Relaxed structures: BeAg2SnTe4

In BeAg2SnTe4, one Ag atom in 8 was replaced by Cu, Hg or Pb. All runs used one cell of 32 atoms, in which the atoms and the lattice relaxed.

Cu substituting for Ag in BeAg2SnTe4 (I-42m), 1 in 8, relaxed in r2SCAN:
{"group": "I-4", "cell": {"a": 8.61, "c": 25.824}, "sites": [["Ag", "2b", 0, 0, 0.5], ["Ag", "2c", 0, 0.5, 0.25], ["Ag", "2d", 0, 0.5, 0.75], ["Ag", "4e", 0, 0, 0.2531], ["Ag", "4f", 0, 0.5, 0.5024], ["Be", "8g", 0.2453, 0.7527, 0.1231], ["Cu", "2a", 0, 0, 0], ["Sn", "8g", 0.2482, 0.2484, 0.1235], ["Te", "8g", 0.023, 0.2364, 0.9387], ["Te", "8g", 0.0234, 0.7525, 0.1843], ["Te", "8g", 0.0243, 0.252, 0.4348], ["Te", "8g", 0.0255, 0.746, 0.6817]]}

Cu substituting for Ag in BeAg2SnTe4 (I-42m), 1 in 8, relaxed in PBEsol:
{"group": "I-4", "cell": {"a": 8.563, "c": 25.28}, "sites": [["Ag", "2b", 0, 0, 0.5], ["Ag", "2c", 0, 0.5, 0.25], ["Ag", "2d", 0, 0.5, 0.75], ["Ag", "4e", 0, 0, 0.2531], ["Ag", "4f", 0, 0.5, 0.5022], ["Be", "8g", 0.2451, 0.7534, 0.1232], ["Cu", "2a", 0, 0, 0], ["Sn", "8g", 0.2485, 0.7514, 0.8763], ["Te", "8g", 0.0256, 0.2368, 0.9395], ["Te", "8g", 0.026, 0.7525, 0.1855], ["Te", "8g", 0.0272, 0.2519, 0.4357], ["Te", "8g", 0.0289, 0.7461, 0.6828]]}

Hg substituting for Ag in BeAg2SnTe4 (I-42m), 1 in 8, relaxed in r2SCAN:
{"group": "I-4", "cell": {"a": 8.701, "c": 25.977}, "sites": [["Ag", "2b", 0, 0, 0.5], ["Ag", "2c", 0, 0.5, 0.25], ["Ag", "2d", 0, 0.5, 0.75], ["Ag", "4e", 0, 0, 0.251], ["Ag", "4f", 0, 0.5, 0.0024], ["Be", "8g", 0.2472, 0.2518, 0.3746], ["Hg", "2a", 0, 0, 0], ["Sn", "8g", 0.2449, 0.7492, 0.3736], ["Te", "8g", 0.0246, 0.2568, 0.9334], ["Te", "8g", 0.0273, 0.2483, 0.4341], ["Te", "8g", 0.0274, 0.7508, 0.1848], ["Te", "8g", 0.0276, 0.7487, 0.6841]]}

Hg substituting for Ag in BeAg2SnTe4 (I-42m), 1 in 8, relaxed in PBEsol:
{"group": "I-4", "cell": {"a": 8.651, "c": 25.425}, "sites": [["Ag", "2b", 0, 0, 0.5], ["Ag", "2c", 0, 0.5, 0.25], ["Ag", "2d", 0, 0.5, 0.75], ["Ag", "4e", 0, 0, 0.2508], ["Ag", "4f", 0, 0.5, 0.0027], ["Be", "8g", 0.2479, 0.2513, 0.375], ["Hg", "2a", 0, 0, 0], ["Sn", "8g", 0.245, 0.7491, 0.3725], ["Te", "8g", 0.0253, 0.2583, 0.9339], ["Te", "8g", 0.028, 0.2479, 0.4349], ["Te", "8g", 0.0311, 0.749, 0.6854], ["Te", "8g", 0.0317, 0.7507, 0.186]]}

Pb substituting for Ag in BeAg2SnTe4 (I-42m), 1 in 8, relaxed in r2SCAN:
{"group": "I-4", "cell": {"a": 8.698, "c": 26.51}, "sites": [["Ag", "2b", 0, 0, 0.5], ["Ag", "2c", 0, 0.5, 0.25], ["Ag", "2d", 0, 0.5, 0.75], ["Ag", "4e", 0, 0, 0.2466], ["Ag", "4f", 0, 0.5, 0.0037], ["Be", "8g", 0.2433, 0.2465, 0.3726], ["Pb", "2a", 0, 0, 0], ["Sn", "8g", 0.2419, 0.7531, 0.3706], ["Te", "8g", 0.0232, 0.2731, 0.9267], ["Te", "8g", 0.0257, 0.2466, 0.4331], ["Te", "8g", 0.0287, 0.7472, 0.1843], ["Te", "8g", 0.0288, 0.7546, 0.6873]]}

Pb substituting for Ag in BeAg2SnTe4 (I-42m), 1 in 8, relaxed in PBEsol:
{"group": "I-4", "cell": {"a": 8.655, "c": 25.875}, "sites": [["Ag", "2b", 0, 0, 0.5], ["Ag", "2c", 0, 0.5, 0.25], ["Ag", "2d", 0, 0.5, 0.75], ["Ag", "4e", 0, 0, 0.2464], ["Ag", "4f", 0, 0.5, 0.0051], ["Be", "8g", 0.2436, 0.2454, 0.3735], ["Pb", "2a", 0, 0, 0], ["Sn", "8g", 0.242, 0.7526, 0.3692], ["Te", "8g", 0.0237, 0.2771, 0.9277], ["Te", "8g", 0.0259, 0.2454, 0.434], ["Te", "8g", 0.0335, 0.7544, 0.6887], ["Te", "8g", 0.0349, 0.7472, 0.1854]]}
